Relaxed surfaces of YNaAu2As2 (Pnnm)

Miller indices refer to the conventional cell with roughly a = 7.6 Å, b = 7.7 Å, c = 4.4 Å. A slab's termination, or an adsorbate's site, needn't be the most stable one. Unless it was free, the lattice is the bulk crystal's, which may come from another functional.

A (031) slab (20 As, 20 Au, 10 Na and 10 Y atoms), relaxed in r2SCAN+rVV10 with the first 12 atoms held:
60
Lattice="7.7362 0 0 0 15.0625 0 0 0 24.034" pbc="T T F"
Y 0 0.015 12.017
Na 3.868 0.015 12.017
As 1.657 2.534 12.031
Au 5.772 2.517 12.003
Au 1.904 5.044 12.031
As 5.525 5.028 12.003
Na 0 7.546 12.017
Y 3.868 7.546 12.017
Au 5.833 10.049 12.003
As 2.211 10.065 12.031
Au 1.964 12.575 12.031
As 6.08 12.559 12.003
As 2.324 2.286 7.222
As 1.544 9.817 7.222
Au 4.563 3.452 7.402
Au 7.041 10.983 7.402
As 6.256 5.245 7.532
Na 3.745 7.204 7.532
As 5.348 12.777 7.532
Na 0.123 14.736 7.532
Au 1.936 4.611 8.053
Au 1.932 12.142 8.053
Y 4.041 0.143 8.172
Y 7.564 7.674 8.172
As 6.175 1.326 9.737
Au 1.734 1.516 9.657
As 5.429 8.857 9.737
Au 2.134 9.047 9.657
Au 5.544 6.26 9.812
As 1.771 6.38 9.845
Au 6.061 13.791 9.812
As 2.097 13.911 9.845
Y 7.501 3.926 9.873
Y 4.103 11.457 9.873
Na 3.761 3.61 10.112
Na 0.107 11.141 10.112
Na 7.629 3.952 13.922
Na 3.976 11.483 13.922
As 5.639 1.181 14.189
Au 1.676 1.302 14.222
Y 3.633 3.636 14.161
As 5.965 8.713 14.189
Au 2.192 8.833 14.222
Y 0.235 11.167 14.161
As 2.307 6.236 14.297
As 1.561 13.767 14.297
Au 5.602 6.046 14.377
Au 6.002 13.577 14.377
Y 0.173 7.419 15.862
Y 3.696 14.95 15.862
Au 5.804 2.951 15.981
Au 5.8 10.482 15.981
Na 7.613 0.357 16.502
As 2.388 2.316 16.502
Na 3.991 7.889 16.502
As 1.48 9.847 16.502
Au 0.695 4.11 16.632
Au 3.173 11.641 16.632
As 6.192 5.276 16.812
As 5.412 12.807 16.812

A (211) slab (16 As, 16 Au, 8 Na and 8 Y atoms), relaxed in r2SCAN+rVV10 with the first 24 atoms held:
48
Lattice="8.7051 0 0 -4.3394 10.7967 0 0 0 24.6929" pbc="T T F"
As 4.36 10.335 10.348
Au 6.558 4.771 10.532
Au 2.206 4.727 10.575
As 0.007 9.937 10.735
Y 0.013 2.482 10.997
Na 4.366 2.482 10.997
Na -2.157 7.88 10.997
Y 2.196 7.88 10.997
As 4.385 5.823 11.26
Au 6.526 0.237 11.42
Au 2.173 0.193 11.462
As 0.032 5.426 11.647
As 6.53 2.165 13.046
Au 4.389 7.397 13.23
Au 0.036 7.354 13.273
As 2.177 1.767 13.433
Na 2.196 5.109 13.696
Y 6.549 5.109 13.696
Y 0.026 10.507 13.696
Na 4.379 10.507 13.696
As 2.215 8.45 13.958
Au 4.356 2.863 14.118
Au 0.003 2.82 14.161
As -2.138 8.053 14.345
Na -0.225 5.656 7.398
As -2.261 7.903 7.442
Au -0.027 2.618 8.005
Au 4.395 2.423 8.078
As 6.491 3.583 8.089
As 2.159 7.199 8.194
Na 6.417 0.039 8.295
Y 4.521 5.695 8.397
Au 4.287 8.585 8.58
Y -2.075 10.569 8.581
Au -0.064 8.305 8.698
As 2.181 2.667 8.965
As 4.38 4.923 15.728
Au 2.286 10.082 15.995
Y 4.297 7.818 16.112
Au -2.065 9.802 16.113
Y 2.041 1.896 16.296
Na 0.145 7.551 16.398
As 4.402 0.392 16.498
As 0.071 4.007 16.604
Au 2.167 5.168 16.615
Au 6.589 4.972 16.688
Na 6.787 1.935 17.295
As 4.483 10.485 17.251

A (120) slab (32 As, 32 Au, 16 Na and 16 Y atoms), relaxed in r2SCAN+rVV10 with the first 36 atoms held:
96
Lattice="8.692 0 0 0 17.2129 0 0 0 28.8599" pbc="T T F"
As 0 10.826 12.316
As 4.346 10.826 12.316
As 2.173 2.718 12.559
As 6.519 2.718 12.559
Na 0 0.172 12.735
Na 4.346 0.172 12.735
Y 2.173 8.778 12.735
Y 6.519 8.778 12.735
As 2.173 14.839 12.911
As 6.519 14.839 12.911
As 0 6.731 13.154
As 4.346 6.731 13.154
Au 0 14.51 14.149
Au 4.346 14.51 14.149
Au 2.173 5.958 14.175
Au 6.519 5.958 14.175
Y 0 3.649 14.43
Y 4.346 3.649 14.43
Na 2.173 12.255 14.43
Na 6.519 12.255 14.43
Au 2.173 1.339 14.684
Au 6.519 1.339 14.684
Au 0 10 14.711
Au 4.346 10 14.711
As 0 0.566 15.706
As 4.346 0.566 15.706
As 2.173 9.672 15.949
As 6.519 9.672 15.949
Na 0 7.126 16.125
Na 4.346 7.126 16.125
Y 2.173 15.732 16.125
Y 6.519 15.732 16.125
As 2.173 4.58 16.301
As 6.519 4.58 16.301
As 0 13.685 16.544
As 4.346 13.685 16.544
Na 2.173 15.12 8.022
Y 0.327 6.196 8.277
Au 0.019 12.95 8.336
Au 4.322 12.927 8.339
As 2.166 11.89 8.44
As 4.263 3.386 8.619
Au 6.179 5.079 8.63
As 8.483 3.543 8.774
Au 3.286 5.655 8.779
As 6.642 7.58 9.127
Na 4.471 10.025 9.233
Na 8.588 10.08 9.236
As 6.513 13.414 9.244
As 2.303 7.908 9.401
Y 6.477 1.682 9.616
Y 2.085 1.768 9.58
As 0.04 16.857 9.606
As 4.239 16.855 9.578
Au 6.482 16.013 10.489
Au 4.618 7.45 10.725
Au 0.053 7.548 10.783
Au 2.157 16.2 10.846
Au 2.174 11.535 10.985
Au 4.347 3.054 11.232
Au 6.52 11.632 11.182
Y 4.35 13.884 11.162
Y 8.67 13.911 11.153
Au 0.007 3.107 11.307
Na 2.158 5.33 11.314
Na 6.634 5.335 11.339
Na 2.288 1.962 17.521
Na 6.504 1.967 17.546
Au 0.001 4.243 17.628
Au 4.353 4.19 17.553
Y 0.004 10.627 17.698
Y 4.324 10.6 17.707
Au 2.174 12.879 17.678
Au 6.52 12.975 17.875
Au 6.503 8.311 18.014
Au 4.399 16.962 18.077
Au 0.272 17.06 18.135
Au 2.136 8.498 18.371
Y 2.131 5.615 19.244
Y 6.431 5.53 19.28
As 4.386 7.653 19.254
As 8.585 7.656 19.282
As 6.649 16.602 19.459
As 2.167 11.096 19.616
Na 4.242 14.43 19.624
Na 0.125 14.486 19.627
As 2.296 16.93 19.733
Au 7.632 1.643 20.081
As 4.137 3.755 20.086
Au 1.833 2.219 20.23
As 8.609 3.912 20.241
As 6.512 12.621 20.42
Au 4.365 11.561 20.524
Au 8.668 11.583 20.521
Y 4.673 1.102 20.583
Na 6.519 9.39 20.838

A (011) slab (12 As, 12 Au, 6 Na and 6 Y atoms), relaxed in r2SCAN+rVV10:
36
Lattice="7.7362 0 0 0 8.7051 0 0 0 27.8358" pbc="T T F"
Au 2.079 1.949 8.254
Au 1.789 6.302 8.254
As 2.899 4.201 8.696
As 0.969 8.554 8.696
Na 0.04 2.267 10.223
Na 3.828 6.62 10.223
Y 3.991 2.333 10.483
Y 7.613 6.685 10.483
Au 1.859 0.118 11.206
Au 2.009 4.471 11.206
As 5.526 0.001 11.33
As 6.078 4.354 11.33
As 2.121 2.244 12.628
As 1.748 6.596 12.628
Au 5.99 2.144 12.704
Au 5.614 6.496 12.704
Na 0 0.013 13.918
Y 3.868 0.013 13.918
Y 0 4.366 13.918
Na 3.868 4.366 13.918
Au 2.122 2.235 15.131
Au 1.746 6.588 15.131
As 5.989 2.135 15.208
As 5.616 6.488 15.208
As 2.21 0.025 16.506
As 1.658 4.378 16.506
Au 5.727 4.261 16.629
Au 5.877 8.613 16.629
Y 0.123 2.046 17.353
Y 3.745 6.399 17.353
Na 3.908 2.111 17.613
Na 7.697 6.464 17.613
As 6.768 0.177 19.14
As 4.837 4.53 19.14
Au 5.947 2.43 19.582
Au 5.657 6.782 19.582
